Relaxed surfaces of TiSc2O5 (Cmcm)

Miller indices refer to the conventional cell with roughly a = 3.8 Å, b = 10.2 Å, c = 10.2 Å. A slab's termination, or an adsorbate's site, needn't be the most stable one. Unless it was free, the lattice is the bulk crystal's, which may come from another functional.

A (110) slab (30 O, 12 Sc and 6 Ti atoms), relaxed in r2SCAN:
48
Lattice="5.4796 0 0 0 10.0564 0 0 0 24.311" pbc="T T F"
O 1.449 5.977 7.471
O 1.449 9.108 7.471
O 1.85 2.514 7.717
Sc 2.779 0.592 8.071
Sc 2.779 4.436 8.071
Ti 2.345 7.542 8.137
O 3.749 6.245 8.403
O 3.749 8.839 8.403
O 4.715 1.204 8.53
O 4.715 3.824 8.53
Ti 0.48 2.514 9.023
Sc 0.071 5.69 9.004
Sc 0.071 9.395 9.004
O 1.588 0.779 9.625
O 1.588 4.249 9.625
O 1.227 7.542 9.605
O 5.36 5.876 11.066
O 5.36 9.209 11.066
O 0.265 2.514 11.152
Sc 1.384 0.64 11.653
Sc 1.384 4.388 11.653
Ti 0.992 7.542 11.655
O 2.245 6.24 12.08
O 2.245 8.845 12.08
O 3.244 1.212 12.231
O 3.244 3.816 12.231
Ti 4.498 2.514 12.656
Sc 4.105 5.668 12.658
Sc 4.105 9.416 12.658
O 0.129 0.847 13.244
O 0.129 4.181 13.244
O 5.225 7.542 13.159
O 4.262 2.514 14.706
O 3.901 5.807 14.686
O 3.901 9.277 14.686
Sc 5.418 0.661 15.307
Sc 5.418 4.367 15.307
Ti 5.01 7.542 15.288
O 0.774 6.232 15.781
O 0.774 8.853 15.781
O 1.741 1.217 15.908
O 1.741 3.811 15.908
Ti 3.145 2.514 16.174
Sc 2.711 5.621 16.24
Sc 2.711 9.464 16.24
O 3.639 7.542 16.594
O 4.041 0.948 16.84
O 4.041 4.08 16.84

A (100) slab (60 O, 24 Sc and 12 Ti atoms), relaxed in r2SCAN:
96
Lattice="10.0564 0 0 0 10.2527 0 0 0 24.5781" pbc="T T F"
O 6.242 0.422 7.342
O 8.842 0.422 7.342
O 1.214 9.83 7.342
O 3.814 9.83 7.342
O 5.999 2.929 7.43
O 9.085 2.929 7.43
O 0.971 7.324 7.43
O 4.057 7.324 7.43
Sc 0.6 1.484 7.487
Sc 4.428 1.484 7.487
O 2.514 2.491 7.519
O 7.542 7.761 7.519
Sc 5.629 8.768 7.487
Sc 9.456 8.768 7.487
Ti 7.542 1.817 7.698
Ti 2.514 8.435 7.698
Ti 2.514 3.245 9.247
Ti 7.542 7.008 9.247
Sc 5.693 3.681 9.329
Sc 9.391 3.681 9.329
O 1.204 4.589 9.286
O 3.824 4.589 9.286
O 6.232 5.663 9.286
O 8.853 5.663 9.286
Sc 0.665 6.572 9.329
Sc 4.363 6.572 9.329
O 0.763 2.02 9.376
O 4.265 2.02 9.376
O 5.791 8.233 9.376
O 9.293 8.233 9.376
O 7.542 2.344 9.477
O 2.514 7.909 9.477
Sc 0.638 1.453 11.335
Sc 4.39 1.453 11.335
O 2.514 2.659 11.278
O 5.876 3.083 11.31
O 9.208 3.083 11.31
O 0.848 7.17 11.31
O 4.18 7.17 11.31
O 7.542 7.594 11.278
Sc 5.666 8.8 11.335
Sc 9.418 8.8 11.335
O 6.242 0.499 11.389
O 8.843 0.499 11.389
Ti 7.542 1.823 11.447
Ti 2.514 8.429 11.447
O 1.214 9.754 11.389
O 3.814 9.754 11.389
Ti 2.514 3.303 13.132
Ti 7.542 6.95 13.132
Sc 5.666 3.674 13.243
Sc 9.418 3.674 13.243
O 1.214 4.627 13.189
O 3.814 4.627 13.189
O 6.242 5.625 13.189
O 8.843 5.625 13.189
Sc 0.638 6.579 13.243
Sc 4.39 6.579 13.243
O 0.848 2.043 13.268
O 4.18 2.043 13.268
O 7.542 2.468 13.3
O 2.514 7.785 13.3
O 5.876 8.209 13.268
O 9.208 8.209 13.268
O 2.514 2.783 15.101
O 7.542 7.47 15.101
Sc 0.665 1.446 15.249
Sc 4.363 1.446 15.249
O 5.791 3.107 15.202
O 9.293 3.107 15.202
O 0.763 7.146 15.202
O 4.265 7.146 15.202
Sc 5.693 8.807 15.249
Sc 9.391 8.807 15.249
O 6.232 0.537 15.292
O 8.853 0.537 15.292
Ti 7.542 1.882 15.331
Ti 2.514 8.371 15.331
O 1.204 9.716 15.292
O 3.824 9.716 15.292
Ti 2.514 3.309 16.88
Ti 7.542 6.944 16.88
O 0.971 2.197 17.148
O 4.057 2.197 17.148
O 7.542 2.635 17.059
Sc 5.629 3.642 17.091
Sc 9.456 3.642 17.091
Sc 0.6 6.611 17.091
Sc 4.428 6.611 17.091
O 2.514 7.618 17.059
O 5.999 8.056 17.148
O 9.085 8.056 17.148
O 1.214 4.704 17.236
O 3.814 4.704 17.236
O 6.242 5.549 17.236
O 8.842 5.549 17.236

A (023) slab (40 O, 16 Sc and 8 Ti atoms), relaxed in r2SCAN:
64
Lattice="3.8712 0 0 1.9356 18.3752 0 0 0 25.8917" pbc="T T F"
O 3.871 3.216 7.456
O 1.936 9.072 7.996
O 1.936 0.631 8.207
O 3.871 6.835 8.162
O 1.936 12.969 8.236
Sc 3.871 1.566 8.35
Ti 1.936 7.356 8.491
Sc 3.871 4.662 8.742
Sc 1.936 10.916 8.76
Sc 3.871 13.495 8.78
O 1.936 5.267 9.145
O 3.871 15.596 9.145
O 3.871 11.331 9.192
Ti 3.871 17.43 9.269
O 1.936 17.804 9.493
O 3.871 2.794 10.002
O 1.936 7.65 10.293
O 3.871 13.362 10.796
O 1.936 11.005 10.93
O 3.871 5.161 11.148
Sc 1.936 5.744 11.19
O 3.871 17.427 11.17
Ti 3.871 11.515 11.272
Sc 3.871 15.243 11.528
Ti 3.871 3.252 11.742
Sc 1.936 17.837 11.673
Sc 1.936 8.929 11.816
O 1.936 15.661 11.938
O 3.871 9.567 11.965
O 3.871 1.402 12.194
O 1.936 3.716 12.177
O 1.936 7.08 12.85
O 3.871 11.947 13.041
O 3.871 15.31 13.715
O 1.936 17.625 13.697
O 1.936 9.459 13.927
O 3.871 3.365 13.954
Sc 3.871 10.097 14.076
Ti 1.936 15.774 14.149
Sc 3.871 1.189 14.219
Sc 1.936 3.783 14.363
Ti 1.936 7.512 14.62
O 1.936 1.599 14.722
Sc 3.871 13.282 14.702
O 1.936 13.865 14.744
O 3.871 8.022 14.962
O 1.936 5.664 15.096
O 3.871 11.377 15.599
O 1.936 16.233 15.89
O 3.871 1.222 16.398
Ti 1.936 1.596 16.622
O 1.936 3.43 16.747
O 1.936 7.696 16.7
O 3.871 13.759 16.747
Sc 1.936 5.531 17.111
Sc 3.871 8.11 17.131
Sc 1.936 14.365 17.15
Ti 3.871 11.67 17.401
Sc 1.936 17.46 17.541
O 1.936 0.02 17.685
O 3.871 6.057 17.656
O 1.936 12.191 17.73
O 3.871 9.954 17.896
O 1.936 15.81 18.435

A (011) slab (30 O, 12 Sc and 6 Ti atoms), relaxed in r2SCAN:
48
Lattice="3.8712 0 0 0 14.3614 0 0 0 25.4724" pbc="T T F"
O 0 11.131 7.553
O 1.936 13.361 7.74
Ti 1.936 11.604 7.97
Sc 0 8.979 8.055
O 1.936 9.426 8.177
O 0 7.006 8.5
O 1.936 2.714 8.802
Sc 1.936 0.634 8.9
O 0 0.917 9.405
Sc 0 3.132 9.455
O 1.936 11.524 9.773
O 0 9.042 10.099
Ti 0 6.824 10.25
O 0 4.966 10.353
Sc 1.936 9.472 10.428
O 1.936 7.311 10.78
O 1.936 0.293 11.035
O 0 2.582 11.419
Ti 0 0.731 11.452
Sc 1.936 12.481 11.527
O 0 13.036 11.784
O 1.936 10.487 12.175
Sc 0 4.421 12.433
O 0 6.562 12.489
O 1.936 4.695 12.983
Sc 1.936 6.836 13.039
O 0 0.77 13.297
O 1.936 12.583 13.689
Sc 0 13.137 13.945
Ti 1.936 10.526 14.021
O 1.936 8.675 14.054
O 0 10.964 14.437
O 0 3.946 14.692
Sc 0 1.785 15.045
O 1.936 6.291 15.12
Ti 1.936 4.433 15.222
O 1.936 2.215 15.373
O 0 14.094 15.699
Sc 1.936 8.125 16.018
O 1.936 10.34 16.068
Sc 0 10.623 16.572
O 0 8.543 16.67
O 1.936 4.251 16.972
O 0 1.831 17.295
Sc 1.936 2.278 17.417
Ti 0 14.015 17.502
O 0 12.257 17.733
O 1.936 0.126 17.92

A (110) slab (50 O, 20 Sc and 10 Ti atoms), relaxed in r2SCAN with the first 32 atoms held:
80
Lattice="5.4796 0 0 0 10.0564 0 0 0 31.5543" pbc="T T F"
O 3.212 1.211 12.332
O 3.212 3.817 12.332
Sc 4.108 5.682 12.67
Sc 4.108 9.403 12.67
Ti 4.449 2.514 12.799
O 5.274 7.542 13.11
O 0.135 0.843 13.239
O 0.135 4.185 13.239
O 3.986 5.871 14.693
O 3.986 9.213 14.693
O 4.328 2.514 14.822
Ti 5.153 7.542 15.134
Sc 0.014 0.653 15.263
Sc 0.014 4.375 15.263
O 0.909 6.24 15.601
O 0.909 8.845 15.601
O 1.845 1.211 15.954
O 1.845 3.817 15.954
Sc 2.74 5.682 16.292
Sc 2.74 9.403 16.292
Ti 3.082 2.514 16.421
O 3.906 7.542 16.732
O 4.248 0.843 16.861
O 4.248 4.185 16.861
O 2.619 5.871 18.315
O 2.619 9.213 18.315
O 2.96 2.514 18.444
Ti 3.785 7.542 18.755
Sc 4.126 0.653 18.884
Sc 4.126 4.375 18.884
O 5.022 6.24 19.222
O 5.022 8.845 19.222
O 1.436 5.973 7.462
O 1.436 9.112 7.462
O 1.835 2.514 7.73
Sc 2.764 0.602 8.065
Sc 2.764 4.426 8.065
Ti 2.337 7.542 8.111
O 3.739 6.246 8.382
O 3.739 8.839 8.382
O 4.699 1.206 8.547
O 4.699 3.822 8.547
Sc 0.056 5.685 8.998
Sc 0.056 9.399 8.998
Ti 0.46 2.514 9.059
O 1.584 0.777 9.625
O 1.584 4.251 9.625
O 1.216 7.542 9.585
O 5.355 5.865 11.061
O 5.355 9.219 11.061
O 0.253 2.514 11.174
Sc 1.374 0.66 11.644
Sc 1.374 4.368 11.644
Ti 1.03 7.542 11.593
O 2.263 6.239 12.039
O 2.263 8.846 12.039
O 0.491 1.211 19.515
O 0.491 3.818 19.515
Sc 1.38 5.688 19.91
Sc 1.38 9.396 19.91
Ti 1.725 2.514 19.962
O 2.502 7.542 20.38
O 2.879 0.837 20.494
O 2.879 4.191 20.494
O 1.17 5.805 21.929
O 1.17 9.279 21.929
O 1.538 2.514 21.969
Ti 2.294 7.542 22.495
Sc 2.699 0.657 22.556
Sc 2.699 4.371 22.556
O 3.535 6.234 23.008
O 3.535 8.851 23.008
O 4.495 1.218 23.172
O 4.495 3.81 23.172
Ti 0.418 2.514 23.443
Sc 5.47 5.63 23.489
Sc 5.47 9.454 23.489
O 0.92 7.542 23.824
O 1.319 0.945 24.092
O 1.319 4.084 24.092
